Relaxed structures: Cmc21 Ca3Ti2O7(100) on Pnma CaTiO3(010)

1 cell of Ca3Ti2O7(100) on 1 of CaTiO3(010), with [010] along [001]; the film is strained by +0.1% and −0.7% in the plane and +0.3% along its normal. The learned potential PET-MAD placed the film on the substrate, for up to three pairs of terminations. DFT then relaxed up to 6 Å on each side of the interface, with the rest of the substrate held and the rest of the film rigid, and the same atoms of each slab alone.

The interface (22 Ca, 58 O and 18 Ti atoms), relaxed in r2SCAN+rVV10:
98
Lattice="5.3625 0 0 0 5.4441 0 0 0 50.4" pbc="T T F"
O 3.027 2.587 7.041
O 5.021 5.307 7.04
Ca 2.774 0.259 7.25
Ca 5.277 2.984 7.251
O 1.096 1.595 8.657
O 1.587 4.319 8.656
Ti 0.003 0.055 8.892
Ti 2.682 2.776 8.892
O 3.775 1.091 9.205
O 4.27 3.814 9.204
O 0.396 0.098 10.852
Ca 5.337 2.506 10.877
O 2.286 2.821 10.852
Ca 2.708 5.226 10.878
O 3.803 1.143 12.435
O 4.24 3.865 12.435
Ti 0 0 12.739
Ti 2.681 2.722 12.739
O 1.122 1.579 13.043
O 1.559 4.302 13.043
Ca 2.637 0.225 14.644
O 3.089 2.623 14.644
Ca 0.044 2.947 14.644
O 4.954 5.345 14.644
O 1.122 1.579 16.245
O 1.559 4.302 16.245
Ti 0 0 16.549
Ti 2.681 2.722 16.549
O 3.803 1.143 16.853
O 4.24 3.865 16.853
O 0.408 0.099 18.454
Ca 5.319 2.497 18.454
O 2.273 2.821 18.454
Ca 2.725 5.219 18.454
O 3.805 1.139 20.046
O 4.241 3.862 20.046
Ti 5.357 0.004 20.352
Ti 2.68 2.727 20.354
O 1.123 1.576 20.66
O 1.559 4.298 20.66
Ca 2.633 0.228 22.251
O 3.098 2.616 22.251
Ca 0.044 2.948 22.25
O 4.947 5.339 22.252
O 1.124 1.578 23.842
O 1.56 4.299 23.843
Ti 2.674 2.72 24.15
Ti 5.356 5.439 24.152
O 3.806 1.141 24.459
O 4.241 3.863 24.459
O 0.414 0.101 26.049
Ca 5.316 2.491 26.047
O 2.268 2.822 26.049
Ca 2.722 5.215 26.046
O 3.801 1.133 27.649
O 4.245 3.855 27.649
Ti 5.356 0 27.952
Ti 2.675 2.725 27.955
O 1.123 1.576 28.253
O 1.561 4.298 28.252
Ca 2.647 0.214 29.829
O 3.076 2.625 29.848
Ca 0.031 2.935 29.828
O 4.967 5.346 29.848
O 1.122 1.587 31.484
O 1.555 4.309 31.483
Ti 2.679 2.678 31.778
Ti 0.004 5.4 31.778
O 3.807 1.155 32.016
O 4.233 3.879 32.019
Ca 0.029 2.496 33.501
Ca 2.652 5.216 33.502
O 0.332 0.108 33.689
O 2.347 2.831 33.689
O 3.015 0.111 35.733
O 5.027 2.834 35.733
Ca 2.71 2.492 35.921
Ca 5.332 5.214 35.921
O 1.126 1.155 37.403
O 1.555 3.877 37.404
Ti 5.357 2.675 37.644
Ti 2.682 5.396 37.643
O 3.805 1.589 37.939
O 4.239 4.311 37.939
Ca 5.351 0.194 39.554
O 0.375 2.631 39.566
Ca 2.697 2.917 39.555
O 2.307 5.353 39.566
O 3.768 1.63 41.22
O 4.273 4.351 41.219
Ti 0.006 2.663 41.517
Ti 2.682 5.386 41.518
O 1.085 1.113 41.745
O 1.595 3.834 41.746
Ca 2.778 2.455 43.171
Ca 5.272 5.175 43.172
O 3.018 0.133 43.378
O 5.027 2.857 43.377

The strained slab of Cmc21 Ca3Ti2O7(100) alone (12 Ca, 28 O and 8 Ti atoms), relaxed in r2SCAN+rVV10:
48
Lattice="5.3625 0 0 0 5.4441 0 0 0 30.72" pbc="T T F"
O 0.341 0.132 6.69
O 2.337 2.854 6.69
Ca 0.09 2.447 6.896
Ca 2.589 5.169 6.896
O 3.759 1.1 8.32
O 4.281 3.822 8.319
Ti 2.681 2.66 8.551
Ti 5.359 5.382 8.551
O 1.084 1.629 8.855
O 1.594 4.351 8.855
Ca 2.663 0.201 10.516
O 3.057 2.63 10.498
Ca 0.017 2.924 10.515
O 4.984 5.351 10.498
O 1.121 1.586 12.132
O 1.554 4.307 12.132
Ti 2.679 2.676 12.427
Ti 0.003 5.399 12.427
O 3.806 1.154 12.665
O 4.232 3.877 12.667
Ca 0.029 2.495 14.15
Ca 2.651 5.215 14.15
O 0.331 0.107 14.337
O 2.346 2.829 14.337
O 3.014 0.109 16.382
O 5.027 2.832 16.381
Ca 2.709 2.491 16.569
Ca 5.331 5.213 16.57
O 1.125 1.154 18.051
O 1.555 3.876 18.052
Ti 5.356 2.674 18.292
Ti 2.682 5.394 18.292
O 3.804 1.587 18.588
O 4.239 4.31 18.587
Ca 5.35 0.192 20.203
O 0.374 2.63 20.214
Ca 2.696 2.916 20.204
O 2.306 5.352 20.214
O 3.768 1.628 21.869
O 4.272 4.349 21.868
Ti 0.005 2.662 22.166
Ti 2.682 5.385 22.166
O 1.084 1.111 22.394
O 1.594 3.833 22.394
Ca 2.777 2.454 23.82
Ca 5.271 5.173 23.82
O 3.017 0.132 24.026
O 5.026 2.855 24.026

The interface (22 Ca, 58 O and 18 Ti atoms), relaxed in r2SCAN+rVV10:
98
Lattice="5.3625 0 0 0 5.4441 0 0 0 50.4" pbc="T T F"
O 3.849 1.16 6.828
O 4.197 3.883 6.825
Ti 5.262 0.09 7.183
Ti 2.783 2.813 7.184
O 1.206 1.425 7.349
O 1.479 4.148 7.351
Ca 2.592 0.178 8.852
Ca 0.092 2.899 8.853
O 3.115 2.633 8.989
O 4.931 5.353 8.989
O 1.131 1.59 10.565
O 1.552 4.312 10.566
Ti 2.668 2.653 10.904
Ti 0.013 5.375 10.906
O 3.813 1.172 11.208
O 4.233 3.894 11.208
O 0.408 0.099 12.775
Ca 5.319 2.497 12.775
O 2.273 2.821 12.775
Ca 2.725 5.219 12.775
O 3.803 1.143 14.376
O 4.24 3.865 14.376
Ti 0 0 14.68
Ti 2.681 2.722 14.68
O 1.122 1.579 14.984
O 1.559 4.302 14.984
Ca 2.637 0.225 16.585
O 3.089 2.623 16.585
Ca 0.044 2.947 16.585
O 4.954 5.345 16.585
O 1.122 1.579 18.186
O 1.559 4.302 18.186
Ti 0 0 18.49
Ti 2.681 2.722 18.49
O 3.803 1.143 18.794
O 4.24 3.865 18.794
O 0.401 0.095 20.385
Ca 5.327 2.502 20.364
O 2.28 2.818 20.385
Ca 2.716 5.224 20.363
O 3.807 1.133 22.009
O 4.237 3.855 22.01
Ti 5.36 0.035 22.317
Ti 2.68 2.758 22.317
O 1.125 1.569 22.56
O 1.556 4.291 22.56
Ca 2.715 0.221 24.018
Ca 5.326 2.942 24.018
O 3.022 2.618 24.213
O 5.021 5.34 24.213
O 0.335 2.618 26.24
O 2.344 5.34 26.24
Ca 0.035 0.22 26.433
Ca 2.644 2.942 26.433
O 3.8 1.576 27.906
O 4.242 4.298 27.905
Ti 2.679 0.035 28.143
Ti 0 2.757 28.143
O 1.121 1.131 28.439
O 1.558 3.853 28.439
O 3.06 0.085 30.071
Ca 2.658 2.517 30.072
O 4.981 2.808 30.071
Ca 0.021 5.239 30.072
O 1.121 1.131 31.704
O 1.554 3.854 31.703
Ti 2.679 0.04 31.998
Ti 0.003 2.762 31.998
O 3.806 1.563 32.236
O 4.232 4.284 32.239
Ca 0.029 0.222 33.721
Ca 2.651 2.946 33.722
O 0.331 2.61 33.909
O 2.347 5.332 33.909
O 3.014 2.608 35.953
O 5.027 5.329 35.953
Ca 2.71 0.226 36.141
Ca 5.332 2.948 36.141
O 1.126 1.563 37.623
O 1.555 4.285 37.624
Ti 5.357 0.043 37.864
Ti 2.682 2.767 37.863
O 3.804 1.129 38.16
O 4.239 3.851 38.159
O 0.374 0.087 39.786
Ca 5.35 2.525 39.775
O 2.306 2.809 39.786
Ca 2.697 5.245 39.776
O 3.768 1.088 41.44
O 4.272 3.812 41.44
Ti 0.006 0.055 41.738
Ti 2.682 2.776 41.738
O 1.085 1.606 41.965
O 1.594 4.328 41.966
Ca 2.778 0.263 43.391
Ca 5.271 2.987 43.392
O 3.017 2.585 43.598
O 5.027 5.306 43.597
